Relaxed point defects in MoO3 (R3c)

Each is one defect in a periodic cell, named by the atoms that it adds and removes. Nearby atoms may have rearranged, and its site needn't be the most stable one. Unless it was free, the lattice is the bulk crystal's, which may come from another functional.

One interstitial H atom (HMo16O48, charge +1), loosely relaxed in r2SCAN:
65
Lattice="-5.2654 -9.12 0 -10.5309 0 0 -5.2654 -3.04 -8.9726" pbc="T T T"
Mo -13.143 -7.762 -8.759
Mo -7.899 -7.605 -8.632
Mo -10.551 -3.071 -8.628
Mo -5.257 -3.046 -8.629
O -14.285 -8.727 -7.882
O -16.913 -8.075 -7.873
O -11.663 -8.118 -7.926
O -11.64 -4.198 -7.863
O -6.385 -4.131 -7.853
O -14.261 -3.541 -7.919
O -9.029 -3.495 -7.875
O -16.226 -10.704 -7.768
O -10.853 -10.671 -7.774
O -9.02 -8.696 -7.844
O -13.522 -6.15 -7.755
O -8.249 -6.103 -7.801
H -12.634 -2.315 -6.602
Mo -13.254 -4.797 -6.549
Mo -15.819 -9.093 -6.376
Mo -10.54 -9.096 -6.385
Mo -7.908 -4.544 -6.384
O -12.815 -2.908 -5.842
O -10.228 -7.517 -5.69
O -14.668 -10.155 -5.589
O -17.305 -9.513 -5.552
O -12.033 -9.526 -5.589
O -15.428 -7.557 -5.64
O -6.766 -5.599 -5.566
O -14.676 -4.959 -5.575
O -9.401 -4.962 -5.574
O -7.542 -3.002 -5.638
O -9.396 -10.108 -5.526
O -12.066 -5.538 -5.524
Mo -2.642 -1.578 -4.155
Mo -10.516 -6.095 -4.139
Mo -5.294 -6.083 -4.119
Mo -7.902 -1.523 -4.146
O -11.657 -7.177 -3.376
O -6.385 -7.216 -3.353
O -8.993 -6.621 -3.436
O -14.296 -6.528 -3.382
O -3.747 -2.687 -3.404
O -9.026 -2.608 -3.36
O -11.653 -2.076 -3.446
O -6.386 -1.99 -3.387
O -13.52 -9.137 -3.323
O -10.829 -4.619 -3.263
O -5.672 -4.601 -3.272
O -8.233 -9.212 -3.238
Mo -7.942 -7.643 -1.95
Mo -13.176 -7.582 -1.905
Mo -10.549 -2.999 -1.903
Mo -5.284 -3.014 -1.894
O -7.586 -5.992 -1.207
O -4.877 -1.465 -1.179
O -10.23 -1.427 -1.194
O -12.039 -8.646 -1.088
O -14.669 -7.996 -1.092
O -9.411 -7.991 -1.094
O -12.801 -6.045 -1.149
O -4.142 -4.071 -1.087
O -12.035 -3.443 -1.099
O -6.767 -3.407 -1.054
O -6.796 -8.579 -1.043
O -9.399 -4.013 -1.042

One interstitial H atom (HMo16O48, charge -1), loosely relaxed in r2SCAN:
65
Lattice="-5.2654 -9.12 0 -10.5309 0 0 -5.2654 -3.04 -8.9726" pbc="T T T"
Mo -10.734 -12.011 -8.869
Mo -15.689 -11.901 -8.872
Mo -13.17 -7.645 -8.576
Mo -7.896 -7.634 -8.588
O -11.624 -8.089 -7.861
O -6.481 -4.036 -7.886
O -9.116 -3.54 -7.852
O -16.162 -10.598 -7.795
O -10.836 -10.623 -7.802
O -14.248 -8.777 -7.797
O -8.978 -8.727 -7.754
O -16.897 -8.05 -7.834
O -8.264 -6.117 -7.805
O -11.62 -4.219 -7.798
O -14.338 -3.61 -7.806
O -13.54 -6.178 -7.726
H -10.953 -4.737 -7.325
Mo -13.303 -4.354 -6.567
Mo -7.888 -4.479 -6.479
Mo -15.817 -9.14 -6.332
Mo -10.539 -9.139 -6.341
O -12.053 -9.554 -5.564
O -15.405 -7.591 -5.62
O -10.193 -7.594 -5.597
O -12.017 -5.563 -5.593
O -6.723 -5.554 -5.61
O -9.362 -5.013 -5.583
O -7.567 -2.977 -5.622
O -12.848 -2.945 -5.621
O -14.713 -10.209 -5.494
O -9.431 -10.189 -5.478
O -17.322 -9.506 -5.522
O -14.613 -5.007 -5.504
Mo -10.731 -5.95 -4.338
Mo -5.248 -5.983 -4.266
Mo -7.882 -1.573 -4.104
Mo -2.632 -1.564 -4.077
O -11.759 -7.086 -3.362
O -6.497 -7.144 -3.449
O -9.144 -6.6 -3.358
O -11.619 -1.983 -3.351
O -6.348 -2.019 -3.364
O -13.489 -9.191 -3.286
O -14.399 -6.651 -3.266
O -5.607 -4.579 -3.308
O -10.872 -4.526 -3.328
O -8.979 -2.665 -3.286
O -3.711 -2.692 -3.297
O -8.275 -9.197 -3.233
Mo -7.901 -7.348 -2.241
Mo -13.161 -7.522 -1.983
Mo -10.533 -3.061 -1.857
Mo -5.277 -3.047 -1.843
O -7.572 -5.991 -1.199
O -11.963 -8.651 -1.077
O -6.722 -8.546 -1.119
O -9.362 -7.997 -1.052
O -12.822 -6.046 -1.102
O -12.046 -3.477 -1.081
O -6.79 -3.444 -1.061
O -10.177 -1.526 -1.098
O -4.866 -1.522 -1.123
O -14.59 -8.105 -1.027
O -9.426 -4.128 -1.015
O -4.175 -4.147 -1.027

One interstitial H atom (HMo16O48, atomic moments summing to 0.9 μB), loosely relaxed in r2SCAN:
65
Lattice="-5.2654 -9.12 0 -10.5309 0 0 -5.2654 -3.04 -8.9726" pbc="T T T"
Mo -10.821 -12.037 -8.861
Mo -15.615 -11.92 -8.838
Mo -13.17 -7.625 -8.58
Mo -7.902 -7.619 -8.596
O -6.458 -4.072 -7.858
O -16.154 -10.616 -7.8
O -10.888 -10.631 -7.823
O -14.263 -8.748 -7.809
O -9.01 -8.709 -7.791
O -16.917 -8.055 -7.828
O -11.638 -8.058 -7.838
O -13.55 -6.141 -7.757
O -8.268 -6.102 -7.798
O -11.611 -4.227 -7.781
O -14.312 -3.533 -7.829
O -9.075 -3.51 -7.845
H -10.976 -4.813 -7.347
Mo -13.33 -4.317 -6.615
Mo -7.885 -4.538 -6.399
Mo -15.814 -9.129 -6.339
Mo -10.533 -9.13 -6.348
O -12.039 -9.56 -5.565
O -15.406 -7.584 -5.61
O -10.182 -7.599 -5.568
O -12.029 -5.595 -5.585
O -6.738 -5.599 -5.582
O -14.629 -4.995 -5.55
O -9.385 -5.01 -5.581
O -12.839 -2.966 -5.62
O -7.552 -3.01 -5.602
O -14.697 -10.197 -5.517
O -9.413 -10.192 -5.523
O -17.313 -9.513 -5.531
Mo -10.812 -5.97 -4.336
Mo -5.169 -5.997 -4.234
Mo -7.888 -1.554 -4.109
Mo -2.633 -1.543 -4.085
O -6.436 -7.147 -3.408
O -9.101 -6.558 -3.356
O -6.366 -2.009 -3.355
O -13.497 -9.168 -3.287
O -8.281 -9.163 -3.261
O -11.726 -7.125 -3.337
O -14.328 -6.599 -3.302
O -5.59 -4.579 -3.322
O -10.903 -4.544 -3.332
O -3.73 -2.66 -3.316
O -8.999 -2.639 -3.3
O -11.637 -1.97 -3.338
Mo -7.905 -7.317 -2.282
Mo -13.144 -7.594 -1.89
Mo -10.527 -3.052 -1.86
Mo -5.273 -3.035 -1.852
O -7.555 -6.021 -1.176
O -6.763 -8.601 -1.115
O -14.626 -8.072 -1.053
O -9.385 -7.999 -1.071
O -12.798 -6.078 -1.088
O -4.153 -4.126 -1.052
O -12.033 -3.48 -1.077
O -6.779 -3.46 -1.073
O -10.172 -1.522 -1.077
O -4.876 -1.513 -1.105
O -12.006 -8.695 -1.042
O -9.41 -4.128 -1.048

One interstitial H atom (HMo16O48, charge +1), loosely relaxed in HSE06:
65
Lattice="-5.2654 -9.12 0 -10.5309 0 0 -5.2654 -3.04 -8.9726" pbc="T T T"
Mo -13.155 -7.76 -8.755
Mo -7.899 -7.605 -8.627
Mo -10.549 -3.07 -8.622
Mo -5.256 -3.049 -8.624
O -14.323 -8.655 -7.891
O -9.061 -8.624 -7.851
O -11.718 -8.201 -7.935
O -16.958 -8.149 -7.876
O -11.678 -4.129 -7.872
O -6.419 -4.06 -7.853
O -14.309 -3.624 -7.92
O -9.066 -3.57 -7.881
O -16.139 -10.705 -7.767
O -10.76 -10.681 -7.771
O -8.165 -6.11 -7.799
O -13.435 -6.149 -7.75
H -12.626 -2.326 -6.58
Mo -13.236 -4.799 -6.539
Mo -15.82 -9.092 -6.371
Mo -10.535 -9.099 -6.378
Mo -7.906 -4.544 -6.378
O -12.899 -2.901 -5.844
O -10.318 -7.518 -5.701
O -14.631 -10.076 -5.589
O -11.987 -9.594 -5.592
O -15.511 -7.553 -5.649
O -6.727 -5.523 -5.565
O -14.628 -5.026 -5.575
O -9.359 -5.033 -5.58
O -7.627 -3.002 -5.645
O -9.356 -10.02 -5.518
O -17.261 -9.576 -5.547
O -12.027 -5.473 -5.533
Mo -10.519 -6.099 -4.137
Mo -5.296 -6.086 -4.113
Mo -2.641 -1.577 -4.145
Mo -7.902 -1.523 -4.139
O -11.694 -7.108 -3.378
O -6.429 -7.148 -3.358
O -9.046 -6.705 -3.437
O -14.341 -6.605 -3.388
O -3.791 -2.619 -3.414
O -9.065 -2.536 -3.364
O -11.7 -2.156 -3.448
O -6.43 -2.063 -3.389
O -13.438 -9.146 -3.319
O -10.74 -4.631 -3.265
O -5.59 -4.607 -3.272
O -8.145 -9.223 -3.229
Mo -13.175 -7.581 -1.898
Mo -7.938 -7.634 -1.939
Mo -10.552 -2.999 -1.898
Mo -5.282 -3.012 -1.889
O -12.886 -6.041 -1.158
O -7.676 -5.984 -1.217
O -4.957 -1.459 -1.188
O -10.323 -1.428 -1.201
O -12 -8.566 -1.086
O -14.627 -8.066 -1.096
O -9.365 -8.054 -1.092
O -4.104 -3.994 -1.087
O -11.993 -3.51 -1.101
O -6.721 -3.471 -1.051
O -6.758 -8.495 -1.043
O -9.363 -3.927 -1.044

One interstitial H atom (HMo16O48, charge -1), loosely relaxed in HSE06:
65
Lattice="-5.2654 -9.12 0 -10.5309 0 0 -5.2654 -3.04 -8.9726" pbc="T T T"
Mo -10.756 -11.998 -8.872
Mo -15.663 -11.899 -8.868
Mo -13.164 -7.642 -8.57
Mo -7.893 -7.63 -8.584
O -11.657 -8.162 -7.873
O -6.531 -3.974 -7.916
O -9.165 -3.606 -7.857
O -16.084 -10.609 -7.787
O -10.763 -10.638 -7.805
O -14.28 -8.711 -7.796
O -9.016 -8.655 -7.761
O -16.931 -8.121 -7.846
O -8.175 -6.121 -7.802
O -11.667 -4.18 -7.804
O -14.38 -3.671 -7.773
O -13.457 -6.186 -7.717
H -11.007 -4.724 -7.361
Mo -13.316 -4.345 -6.563
Mo -7.891 -4.485 -6.456
Mo -15.815 -9.136 -6.33
Mo -10.537 -9.139 -6.338
O -12.017 -9.626 -5.582
O -15.484 -7.584 -5.634
O -10.279 -7.599 -5.604
O -11.963 -5.501 -5.581
O -6.672 -5.461 -5.618
O -9.312 -5.076 -5.581
O -7.652 -2.974 -5.635
O -12.921 -2.944 -5.622
O -14.678 -10.13 -5.488
O -9.393 -10.115 -5.477
O -17.285 -9.568 -5.528
O -14.539 -5.083 -5.483
Mo -10.75 -5.952 -4.32
Mo -5.222 -5.99 -4.251
Mo -7.876 -1.576 -4.103
Mo -2.627 -1.557 -4.073
O -6.545 -7.065 -3.464
O -11.812 -7.023 -3.368
O -9.194 -6.671 -3.352
O -11.655 -2.052 -3.36
O -6.381 -2.099 -3.379
O -13.395 -9.201 -3.289
O -14.442 -6.741 -3.253
O -5.508 -4.595 -3.3
O -10.795 -4.543 -3.323
O -9.012 -2.595 -3.286
O -3.743 -2.619 -3.294
O -8.19 -9.196 -3.229
Mo -7.913 -7.326 -2.259
Mo -13.178 -7.533 -1.959
Mo -10.53 -3.061 -1.851
Mo -5.276 -3.041 -1.841
O -7.647 -5.989 -1.216
O -11.927 -8.578 -1.077
O -6.678 -8.464 -1.116
O -12.916 -6.057 -1.105
O -12.01 -3.551 -1.098
O -6.748 -3.504 -1.057
O -10.264 -1.528 -1.102
O -4.947 -1.513 -1.138
O -14.554 -8.189 -1.017
O -9.315 -8.048 -1.03
O -9.388 -4.052 -1.008
O -4.134 -4.063 -1.022

One interstitial H atom (HMo16O48, atomic moments summing to 0.9 μB), loosely relaxed in HSE06:
65
Lattice="-5.2654 -9.12 0 -10.5309 0 0 -5.2654 -3.04 -8.9726" pbc="T T T"
Mo -10.83 -12.024 -8.86
Mo -15.596 -11.925 -8.836
Mo -13.166 -7.624 -8.576
Mo -7.897 -7.619 -8.588
O -6.504 -4.012 -7.884
O -9.112 -3.572 -7.854
O -16.072 -10.626 -7.797
O -10.81 -10.645 -7.825
O -14.299 -8.68 -7.81
O -9.042 -8.638 -7.786
O -16.953 -8.123 -7.829
O -11.677 -8.14 -7.849
O -8.183 -6.107 -7.8
O -11.635 -4.191 -7.769
O -14.348 -3.587 -7.807
O -13.467 -6.148 -7.749
H -11.013 -4.797 -7.354
Mo -13.343 -4.316 -6.61
Mo -7.89 -4.536 -6.393
Mo -15.809 -9.129 -6.336
Mo -10.536 -9.129 -6.344
O -12.003 -9.639 -5.58
O -15.478 -7.583 -5.619
O -10.271 -7.601 -5.58
O -11.987 -5.532 -5.565
O -6.693 -5.511 -5.593
O -9.341 -5.071 -5.584
O -12.923 -2.961 -5.627
O -7.636 -3.013 -5.609
O -14.655 -10.123 -5.517
O -9.377 -10.115 -5.518
O -17.27 -9.58 -5.531
O -14.568 -5.06 -5.541
Mo -10.818 -5.964 -4.323
Mo -5.16 -6.001 -4.228
Mo -7.884 -1.557 -4.104
Mo -2.631 -1.537 -4.082
O -6.484 -7.073 -3.426
O -9.147 -6.625 -3.354
O -6.406 -2.085 -3.357
O -13.41 -9.178 -3.29
O -8.199 -9.166 -3.252
O -11.774 -7.063 -3.349
O -14.374 -6.679 -3.299
O -10.827 -4.558 -3.325
O -5.495 -4.59 -3.319
O -9.037 -2.572 -3.306
O -3.766 -2.586 -3.312
O -11.677 -2.043 -3.347
Mo -7.915 -7.304 -2.293
Mo -13.156 -7.596 -1.882
Mo -10.53 -3.049 -1.856
Mo -5.268 -3.035 -1.846
O -7.635 -6.016 -1.195
O -6.722 -8.522 -1.101
O -14.592 -8.138 -1.055
O -12.887 -6.086 -1.091
O -4.111 -4.056 -1.051
O -11.995 -3.556 -1.09
O -6.731 -3.53 -1.067
O -10.257 -1.519 -1.088
O -4.952 -1.513 -1.11
O -11.98 -8.622 -1.044
O -9.339 -8.048 -1.044
O -9.371 -4.043 -1.044
